Relaxed structures: P42/mnm ZnSb2O6(100) on Pm-3m BaSnO3(100)

2 cells of ZnSb2O6(100) on 5 of BaSnO3(100), with [010] along [012]; the film is strained by −0.9% and −1.2% in the plane and +1.2% along its normal. The learned potential PET-MAD placed the film on the substrate, for up to three pairs of terminations. DFT then relaxed up to 6 Å on each side of the interface, with the rest of the substrate held and the rest of the film rigid, and the same atoms of each slab alone.

The interface (25 Ba, 171 O, 32 Sb, 25 Sn and 16 Zn atoms), relaxed in r2SCAN+rVV10:
269
Lattice="4.1233 8.2465 0 -8.2465 4.1233 0 0 0 53.76" pbc="T T F"
O -2.065 2.06 7.262
O -6.188 6.183 7.262
O -2.065 6.183 7.262
O 2.059 6.183 7.262
O -2.065 10.307 7.262
Ba -8.245 4.122 7.386
Ba -4.122 4.122 7.386
Ba 0.001 4.122 7.386
Ba -4.122 8.245 7.386
Ba 0.001 8.245 7.386
Sn -2.063 2.059 9.301
O 0 2.06 9.322
O -6.184 4.122 9.323
O -2.061 4.122 9.323
Sn -6.186 6.183 9.301
O -4.123 6.183 9.322
Sn -2.063 6.183 9.301
O 0 6.183 9.322
Sn 2.061 6.183 9.301
O -6.184 8.245 9.323
O -2.061 8.245 9.323
O 2.062 8.245 9.323
O -4.123 10.307 9.322
Sn -2.063 10.306 9.301
O 0 10.307 9.322
O -2.063 2.062 11.372
Ba -4.126 4.12 11.401
Ba -0.003 4.12 11.401
O -6.186 6.185 11.372
O -2.063 6.185 11.372
O 2.061 6.185 11.372
Ba -4.126 8.244 11.401
Ba -0.002 8.244 11.401
Ba 4.121 8.244 11.401
O -2.063 10.309 11.372
O -4.123 2.062 13.435
Sn -2.062 2.062 13.435
O 0 2.062 13.435
O -6.185 4.123 13.435
O -2.062 4.123 13.435
O 2.062 4.123 13.435
Sn -6.185 6.185 13.435
O -4.123 6.185 13.435
Sn -2.062 6.185 13.435
O 0 6.185 13.435
Sn 2.062 6.185 13.435
O -2.062 8.247 13.435
O 2.062 8.246 13.435
O -4.123 10.308 13.435
Sn -2.062 10.308 13.435
Ba 0 0 15.497
O -2.062 2.062 15.497
Ba -4.123 4.123 15.497
Ba 0 4.123 15.497
O -6.185 6.185 15.497
O -2.062 6.185 15.497
O 2.062 6.185 15.497
Ba -4.123 8.246 15.497
Ba 0 8.246 15.497
O -2.062 10.308 15.497
O -4.123 2.062 17.558
Sn -2.062 2.062 17.558
O 0 2.062 17.558
O -6.185 4.123 17.558
O -2.062 4.123 17.558
O 2.062 4.123 17.558
Sn -6.185 6.185 17.558
O -4.123 6.185 17.558
Sn -2.062 6.185 17.558
O 0 6.185 17.558
Sn 2.062 6.185 17.558
O -2.062 8.247 17.558
O 2.062 8.246 17.558
O -4.123 10.308 17.558
Sn -2.062 10.308 17.558
Ba 0 0 19.62
O -2.062 2.062 19.62
Ba -4.123 4.123 19.62
Ba 0 4.123 19.62
O -6.185 6.185 19.62
O -2.062 6.185 19.62
O 2.062 6.185 19.62
Ba -4.123 8.246 19.62
Ba 0 8.246 19.62
O -2.062 10.308 19.62
O -0.002 6.21 21.625
O -2.098 8.259 21.65
O 0.002 10.303 21.644
Sn -2.062 2.067 21.675
O -0.002 2.068 21.68
O -6.198 4.117 21.676
O -2.043 4.125 21.652
Sn -6.194 6.177 21.69
O -4.139 6.15 21.667
Sn -2.067 6.189 21.65
Sn 2.049 6.187 21.702
O -6.181 8.241 21.663
O 2.081 8.246 21.704
O -4.128 10.323 21.737
Sn -2.056 10.305 21.704
O -2.134 2.101 23.732
Ba -4.099 4.114 23.686
Ba 0.026 4.184 23.698
O -2.028 6.235 23.656
Ba -4.164 8.214 23.683
Ba -0.037 8.241 23.715
Ba -4.119 12.36 23.687
O 1.89 6.095 23.792
O -6.239 6.181 23.798
O -1.909 10.336 23.812
O -1.997 4.164 25.387
O -4.3 10.255 25.383
O -4.176 6.238 25.514
O 2.119 8.441 25.483
O -2.158 8.221 25.554
Sn -2.102 6.181 25.701
O 0.213 2.079 25.808
Sn -1.759 2.209 25.758
O -0.065 6.326 25.804
O -5.952 3.858 25.92
Sn -6.075 5.846 25.894
Sn 1.965 6.503 25.908
Sn -2.383 10.168 25.895
O 2.072 4.878 27.058
O -3.063 2.424 27.213
O -2.691 5.764 27.65
O -1.388 9.672 27.75
O -4.01 11.158 27.789
O -5.952 6.489 27.86
O -0.5 3.854 27.98
O 1.463 7.889 28.015
Sb 1.377 3.971 28.606
Sb 0.427 9.552 28.614
Zn -4.149 6.697 28.781
Sb 3.207 8.09 28.939
Zn -2.276 10.997 28.923
Sb -1.378 5.308 28.952
O -1.8 1.452 29.573
O 0.434 5.597 29.569
O -5.142 8.346 29.615
O -4.455 2.853 29.666
O -7.332 4.328 29.722
O -2.32 6.885 29.782
O 0.779 2.872 30.229
O -0.121 8.402 30.171
O -2.152 4.167 30.279
O -4.809 5.523 30.298
O -2.818 9.662 30.335
O 2.759 6.891 30.368
Zn -1.125 2.608 31.135
Sb -6.631 5.468 31.144
Sb -3.906 3.986 31.186
Zn 0.897 6.778 31.169
Sb -1.801 8.164 31.169
Sb -4.599 9.464 31.182
O -5.696 3.924 32.028
O -3.592 8.002 32.047
O -0.126 1.105 32.089
O -2.988 2.497 32.086
O 1.91 5.18 32.076
O -0.903 6.656 32.101
O -0.515 3.909 32.639
O -3.225 5.208 32.6
O -6.064 6.641 32.618
O 1.542 8.036 32.643
O -1.166 9.356 32.603
O -4.033 10.735 32.622
Sb 1.269 4.007 33.523
Sb -1.499 5.397 33.535
Zn -4.238 6.763 33.529
Sb 3.331 8.13 33.523
Sb 0.563 9.52 33.535
Zn -2.176 10.887 33.529
O -1.773 1.373 34.412
O 0.288 5.497 34.412
O -4.475 2.755 34.471
O -7.32 4.157 34.483
O -2.414 6.878 34.471
O -5.258 8.281 34.483
O 0.677 2.752 34.945
O -2.166 4.157 34.937
O 2.739 6.875 34.945
O -0.105 8.281 34.937
O -4.866 5.496 35.008
O -2.805 9.619 35.008
Zn -1.146 2.64 35.893
Sb -3.885 4.008 35.897
Sb -6.652 5.397 35.886
Zn 0.916 6.763 35.893
Sb -1.823 8.131 35.897
Sb -4.591 9.521 35.886
O -0.123 1.125 36.848
O -2.97 2.527 36.835
O -5.671 3.908 36.774
O 1.938 5.248 36.848
O -0.908 6.65 36.835
O -3.61 8.032 36.774
O -3.218 5.246 37.3
O -6.06 6.653 37.307
O -1.156 9.369 37.3
O -3.998 10.777 37.307
O -0.517 3.909 37.368
O 1.545 8.032 37.368
Sb 1.269 4.007 38.247
Sb 3.331 8.13 38.247
Sb -1.499 5.397 38.259
Zn -4.238 6.763 38.253
Sb 0.563 9.52 38.259
Zn -2.176 10.887 38.253
O -1.773 1.373 39.136
O 0.288 5.497 39.136
O -4.475 2.755 39.195
O -7.32 4.157 39.207
O -2.414 6.878 39.195
O -5.258 8.281 39.207
O 0.677 2.752 39.669
O -2.166 4.157 39.661
O -4.866 5.496 39.732
O 2.739 6.875 39.669
O -0.105 8.281 39.661
O -2.805 9.619 39.732
Zn -1.146 2.64 40.617
Sb -3.885 4.008 40.622
Sb -6.652 5.397 40.61
Zn 0.916 6.763 40.617
Sb -1.823 8.131 40.622
Sb -4.591 9.521 40.61
O -0.149 1.094 41.535
O -2.983 2.501 41.53
O -5.673 3.9 41.489
O 1.913 5.217 41.535
O -0.921 6.624 41.53
O -3.611 8.023 41.489
O -0.517 3.9 42.133
O -3.232 5.2 42.077
O -6.089 6.632 42.07
O 1.545 8.023 42.133
O -1.17 9.323 42.077
O -4.027 10.755 42.07
Zn -4.252 6.736 42.941
Zn -2.19 10.86 42.941
Sb 1.274 4.031 42.994
Sb -1.481 5.408 42.999
Sb 3.336 8.155 42.994
Sb 0.581 9.532 42.999
O -4.45 2.852 43.822
O -7.239 4.243 43.824
O -2.388 6.976 43.822
O -5.177 8.366 43.824
O -1.737 1.451 43.864
O 0.325 5.575 43.864
O 0.797 2.894 44.525
O -2.103 4.346 44.533
O 2.859 7.018 44.525
O -0.042 8.47 44.533
O -4.791 5.649 44.621
O -2.729 9.772 44.621
Sb -3.897 3.959 45.322
Sb -6.68 5.354 45.318
Sb -1.836 8.082 45.322
Sb -4.619 9.477 45.318
Zn -1.235 2.456 45.614
Zn 0.826 6.579 45.614
O -5.622 3.993 46.301
O -3.56 8.116 46.301
O 0.091 1.345 46.471
O -2.924 2.839 46.471
O 2.152 5.468 46.471
O -0.863 6.963 46.471

The strained slab of P42/mnm ZnSb2O6(100) alone (96 O, 32 Sb and 16 Zn atoms), relaxed in r2SCAN+rVV10:
144
Lattice="4.1233 8.2465 0 -8.2465 4.1233 0 0 0 32" pbc="T T F"
O -3.025 5.456 6.616
O -6.054 6.964 6.618
O -0.964 9.579 6.616
O -3.992 11.087 6.617
O -0.501 3.982 6.805
O 1.561 8.105 6.805
Zn -4.368 6.553 7.457
Zn -2.307 10.675 7.457
Sb 1.226 3.961 7.764
Sb -1.552 5.351 7.766
Sb 3.287 8.084 7.764
Sb 0.509 9.474 7.766
O -1.728 1.524 8.463
O 0.334 5.647 8.463
O -4.374 2.888 8.561
O -7.296 4.349 8.554
O -2.312 7.011 8.561
O -5.234 8.473 8.554
O -4.86 5.568 9.213
O -2.799 9.691 9.213
O 0.687 2.851 9.259
O -2.116 4.251 9.257
O 2.748 6.974 9.259
O -0.055 8.374 9.257
Zn -1.187 2.609 10.133
Sb -3.906 4.029 10.084
Sb -6.663 5.406 10.078
Zn 0.875 6.733 10.133
Sb -1.845 8.152 10.084
Sb -4.602 9.529 10.078
O -5.695 3.902 10.943
O -3.633 8.025 10.943
O -0.162 1.075 11.007
O -3.026 2.508 11.011
O 1.9 5.199 11.007
O -0.965 6.631 11.011
O -3.266 5.212 11.542
O -6.107 6.622 11.545
O -1.205 9.335 11.542
O -4.045 10.746 11.545
O -0.544 3.901 11.589
O 1.517 8.024 11.589
Sb 1.242 4.006 12.451
Sb -1.526 5.396 12.463
Zn -4.265 6.763 12.457
Sb 3.304 8.13 12.451
Sb 0.536 9.52 12.463
Zn -2.203 10.886 12.457
O -1.8 1.373 13.34
O 0.261 5.496 13.34
O -4.502 2.754 13.399
O -7.347 4.157 13.411
O -2.441 6.878 13.399
O -5.286 8.28 13.411
O 0.65 2.751 13.873
O -2.193 4.157 13.865
O -4.894 5.495 13.936
O 2.712 6.875 13.873
O -0.132 8.28 13.865
O -2.832 9.618 13.936
Zn -1.173 2.639 14.82
Sb -3.912 4.007 14.825
Sb -6.68 5.397 14.814
Zn 0.889 6.763 14.82
Sb -1.85 8.13 14.825
Sb -4.618 9.52 14.814
O -5.699 3.908 15.702
O -3.637 8.031 15.702
O -0.15 1.124 15.776
O -2.997 2.526 15.763
O 1.911 5.247 15.776
O -0.935 6.649 15.763
O -3.245 5.245 16.227
O -6.087 6.653 16.235
O -1.183 9.369 16.227
O -4.026 10.776 16.235
O -0.544 3.909 16.296
O 1.518 8.032 16.296
Sb 1.242 4.006 17.175
Sb -1.526 5.396 17.187
Zn -4.265 6.763 17.181
Sb 3.304 8.13 17.175
Sb 0.536 9.52 17.187
Zn -2.203 10.886 17.181
O -1.8 1.373 18.064
O -4.502 2.754 18.123
O -7.347 4.157 18.135
O 0.261 5.496 18.064
O -2.441 6.878 18.123
O -5.286 8.28 18.135
O 0.65 2.751 18.597
O -2.193 4.157 18.589
O 2.712 6.875 18.597
O -0.132 8.28 18.589
O -4.894 5.495 18.66
O -2.832 9.618 18.66
Zn -1.173 2.639 19.544
Sb -3.912 4.007 19.549
Sb -6.68 5.397 19.538
Zn 0.889 6.763 19.544
Sb -1.85 8.13 19.549
Sb -4.618 9.52 19.538
O -5.7 3.899 20.416
O -3.638 8.023 20.416
O -0.176 1.093 20.462
O -3.01 2.5 20.458
O 1.885 5.217 20.462
O -0.948 6.623 20.458
O -3.259 5.199 21.005
O -6.116 6.631 20.998
O -1.197 9.322 21.005
O -4.054 10.754 20.998
O -0.544 3.899 21.06
O 1.518 8.023 21.06
Sb 1.247 4.031 21.922
Sb -1.508 5.408 21.927
Zn -4.279 6.736 21.869
Sb 3.309 8.154 21.922
Sb 0.554 9.531 21.927
Zn -2.217 10.859 21.869
O -4.477 2.852 22.75
O -2.415 6.975 22.75
O -1.764 1.451 22.792
O -7.266 4.242 22.751
O 0.298 5.574 22.792
O -5.204 8.366 22.751
O 0.77 2.893 23.452
O -2.13 4.346 23.46
O -4.818 5.648 23.548
O 2.832 7.017 23.452
O -0.069 8.469 23.46
O -2.756 9.772 23.548
Sb -3.924 3.958 24.25
Sb -6.707 5.353 24.246
Sb -1.863 8.081 24.25
Sb -4.646 9.476 24.246
Zn -1.262 2.455 24.541
Zn 0.799 6.578 24.541
O -5.649 3.992 25.228
O -3.587 8.116 25.228
O 0.064 1.344 25.399
O -2.951 2.839 25.399
O 2.125 5.468 25.399
O -0.89 6.962 25.399

The interface (25 Ba, 171 O, 32 Sb, 25 Sn and 16 Zn atoms), relaxed in r2SCAN+rVV10:
269
Lattice="4.1233 8.2465 0 -8.2465 4.1233 0 0 0 53.76" pbc="T T F"
O -0.001 2.059 6.936
O -6.182 4.122 6.936
O -2.059 4.122 6.936
O -4.124 6.182 6.936
O -0.001 6.182 6.936
O -6.182 8.245 6.936
O -2.059 8.245 6.936
O 2.064 8.245 6.936
O -4.124 10.306 6.936
O -0.001 10.306 6.936
Sn -2.063 2.06 6.954
Sn -6.187 6.184 6.954
Sn -2.063 6.184 6.954
Sn 2.06 6.184 6.954
Sn -2.063 10.307 6.954
Ba -4.125 4.12 8.927
Ba -0.002 4.12 8.927
Ba -4.125 8.243 8.927
Ba -0.002 8.243 8.927
Ba 4.122 8.243 8.927
O -2.062 2.061 8.981
O -6.185 6.184 8.981
O -2.062 6.184 8.981
O 2.062 6.184 8.981
O -2.062 10.307 8.981
O -4.123 2.061 11.037
Sn -2.061 2.06 11.043
O 0.001 2.061 11.037
O -6.183 4.122 11.037
O -2.059 4.122 11.037
Sn -6.184 6.183 11.043
O -4.123 6.184 11.037
Sn -2.061 6.183 11.043
O 0.001 6.184 11.037
Sn 2.062 6.183 11.043
O -6.183 8.245 11.037
O -2.059 8.245 11.037
O 2.064 8.245 11.037
O -4.122 10.308 11.037
Sn -2.061 10.306 11.043
Ba 0 0 13.097
O -2.062 2.062 13.097
Ba -4.123 4.123 13.097
Ba 0 4.123 13.097
O -6.185 6.185 13.097
O -2.062 6.185 13.097
O 2.062 6.185 13.097
Ba -4.123 8.246 13.097
Ba 0 8.246 13.097
O -2.062 10.308 13.097
O -4.123 2.062 15.159
Sn -2.062 2.062 15.159
O 0 2.062 15.159
O -6.185 4.123 15.159
O -2.062 4.123 15.159
O 2.062 4.123 15.159
Sn -6.185 6.185 15.159
O -4.123 6.185 15.159
Sn -2.062 6.185 15.159
O 0 6.185 15.159
Sn 2.062 6.185 15.159
O -2.062 8.247 15.159
O 2.062 8.246 15.159
O -4.123 10.308 15.159
Sn -2.062 10.308 15.159
Ba 0 0 17.22
O -2.062 2.062 17.22
Ba -4.123 4.123 17.22
Ba 0 4.123 17.22
O -6.185 6.185 17.22
O -2.062 6.185 17.22
O 2.062 6.185 17.22
Ba -4.123 8.246 17.22
Ba 0 8.246 17.22
O -2.062 10.308 17.22
O -4.123 2.062 19.282
Sn -2.062 2.062 19.282
O 0 2.062 19.282
O -6.185 4.123 19.282
O -2.062 4.123 19.282
O 2.062 4.123 19.282
Sn -6.185 6.185 19.282
O -4.123 6.185 19.282
Sn -2.062 6.185 19.282
O 0 6.185 19.282
Sn 2.062 6.185 19.282
O -2.062 8.247 19.282
O 2.062 8.246 19.282
O -4.123 10.308 19.282
Sn -2.062 10.308 19.282
O -2.05 2.074 21.336
Ba -8.235 4.122 21.342
Ba -4.13 4.12 21.339
Ba 0.003 4.119 21.337
O -6.194 6.179 21.347
O -2.066 6.181 21.338
O 2.071 6.167 21.335
Ba -4.123 8.245 21.342
Ba -0.01 8.248 21.331
O -2.073 10.315 21.35
O 2.066 8.24 23.314
Sn -2.055 2.047 23.403
O -4.127 2.071 23.379
O 0.017 2.065 23.428
O -6.2 4.127 23.43
O -2.042 4.106 23.406
O 2.053 4.126 23.403
Sn -6.172 6.19 23.439
O -4.124 6.171 23.353
Sn -2.076 6.176 23.415
O -0.015 6.176 23.36
Sn 2.059 6.184 23.402
O -2.071 8.245 23.398
O -4.128 10.301 23.429
Sn -2.07 10.309 23.44
Ba 0.004 8.211 25.338
Ba 0.003 0.048 25.446
O -2.037 1.948 25.421
Ba -4.103 4.072 25.398
Ba -0.025 4.145 25.395
O -2.097 6.148 25.44
O 1.954 6.244 25.416
Ba -4.119 8.262 25.441
O -6.102 6.228 25.479
O -2.059 10.305 25.483
O -2.34 3.309 27.896
O -5.325 9.869 27.916
O 0.523 1.547 28.025
O -0.125 7.285 27.963
O -5.024 4.31 28.134
O -2.89 8.35 28.186
Zn 1.553 6.825 28.847
Zn -0.741 2.737 28.895
Sb -6.133 5.664 29.067
Sb -1.157 8.353 29.143
Sb -3.296 4.325 29.173
Sb -3.924 9.758 29.17
O -4.22 5.958 29.835
O -2.059 10.049 29.837
O 1.41 3.214 29.866
O 3.465 7.281 29.932
O 0.608 8.755 29.935
O -1.475 4.602 29.952
O -1.133 1.738 30.596
O -3.82 3.132 30.603
O -6.645 4.542 30.574
O 0.96 5.848 30.566
O -1.738 7.225 30.596
O -4.54 8.644 30.621
Sb 1.911 4.309 31.444
Sb -0.167 0.193 31.456
Sb -2.926 1.574 31.472
Zn -5.684 2.926 31.507
Sb -0.838 5.683 31.463
Zn -3.623 7.01 31.518
O 0.128 4.178 32.312
O 2.172 8.313 32.321
O -2.598 5.481 32.37
O -5.473 6.906 32.363
O -0.551 9.613 32.373
O -3.402 11.038 32.365
O 0.482 1.376 32.907
O -2.359 2.795 32.916
O 2.546 5.5 32.902
O -0.292 6.917 32.909
O -5.042 4.197 32.952
O -2.98 8.312 32.956
Zn -0.519 2.929 33.834
Sb -3.259 4.296 33.828
Sb -6.026 5.686 33.839
Zn 1.543 7.053 33.834
Sb -1.197 8.42 33.828
Sb -3.965 9.809 33.839
O -4.24 5.786 34.717
O -2.178 9.909 34.717
O 1.305 3.044 34.776
O -1.54 4.447 34.787
O 3.367 7.167 34.776
O 0.522 8.57 34.787
O -3.851 3.041 35.25
O -6.694 4.446 35.242
O -1.789 7.165 35.25
O -4.632 8.57 35.242
O -1.148 1.661 35.313
O 0.914 5.785 35.313
Sb -0.166 0.173 36.202
Sb -2.934 1.563 36.19
Zn -5.674 2.929 36.197
Sb 1.896 4.297 36.202
Sb -0.872 5.687 36.19
Zn -3.612 7.053 36.197
O 0.109 4.197 37.079
O -5.436 6.939 37.139
O 2.171 8.321 37.079
O -3.374 11.062 37.139
O -2.59 5.537 37.153
O -0.528 9.66 37.153
O 0.501 1.412 37.604
O -2.341 2.819 37.611
O 2.562 5.535 37.604
O -0.28 6.943 37.611
O -5.044 4.198 37.672
O -2.983 8.322 37.672
Zn -0.519 2.929 38.558
Sb -3.259 4.296 38.552
Sb -6.026 5.686 38.563
Zn 1.543 7.053 38.558
Sb -1.197 8.42 38.552
Sb -3.965 9.809 38.563
O -4.24 5.786 39.441
O -2.178 9.909 39.441
O 1.305 3.044 39.5
O -1.54 4.447 39.512
O 3.367 7.167 39.5
O 0.522 8.57 39.512
O -1.148 1.661 40.037
O -3.851 3.041 39.974
O -6.694 4.446 39.966
O 0.914 5.785 40.037
O -1.789 7.165 39.974
O -4.632 8.57 39.966
Sb -0.166 0.173 40.926
Sb -2.934 1.563 40.914
Zn -5.674 2.929 40.921
Sb 1.896 4.297 40.926
Sb -0.872 5.687 40.914
Zn -3.612 7.053 40.921
O 0.108 4.189 41.793
O -2.615 5.506 41.839
O -5.449 6.913 41.835
O 2.169 8.312 41.793
O -0.554 9.63 41.839
O -3.387 11.037 41.835
O 0.487 1.366 42.381
O -2.37 2.798 42.375
O -5.045 4.189 42.437
O 2.549 5.489 42.381
O -0.308 6.921 42.375
O -2.983 8.312 42.437
Zn -0.533 2.902 43.246
Zn 1.529 7.025 43.246
Sb -3.254 4.32 43.298
Sb -6.009 5.697 43.304
Sb -1.192 8.444 43.298
Sb -3.947 9.821 43.304
O 1.331 3.141 44.126
O -1.459 4.532 44.128
O 3.392 7.265 44.126
O 0.603 8.656 44.128
O -4.203 5.864 44.169
O -2.141 9.987 44.169
O -3.731 3.183 44.829
O -6.631 4.636 44.837
O -1.669 7.307 44.829
O -4.569 8.759 44.837
O -1.072 1.815 44.925
O 0.989 5.938 44.925
Sb -0.178 0.124 45.626
Sb -2.961 1.519 45.623
Sb 1.883 4.248 45.626
Sb -0.9 5.643 45.623
Zn -3.701 6.868 45.918
Zn -1.64 10.991 45.918
O 0.158 4.282 46.605
O 2.22 8.405 46.605
O -2.375 5.758 46.776
O -5.39 7.252 46.775
O -0.314 9.881 46.776
O -3.329 11.375 46.775
